Relaxed structures from a DFT study of gaseous NbI; name: niobium monoiodide

They can include metastable forms and fragments. An ion may have rearranged or come apart. Learned potentials proposed many of the starting structures.

The neutral form of NbI (1 I and 1 Nb atoms, quintet), relaxed in ωB97X-D3(BJ):
2
pbc="F F F"
Nb 1.281 -0.045 0.261
I -1.281 0.045 -0.261

The cation of NbI (1 I and 1 Nb atoms, charge +1, quartet), relaxed in ωB97X-D3(BJ):
2
pbc="F F F"
Nb 1.223 -0.03 0.257
I -1.223 0.03 -0.257

The anion of NbI (1 I and 1 Nb atoms, charge -1, sextet), relaxed in ωB97X-D3(BJ):
2
pbc="F F F"
Nb 1.36 -0.032 0.267
I -1.36 0.032 -0.267
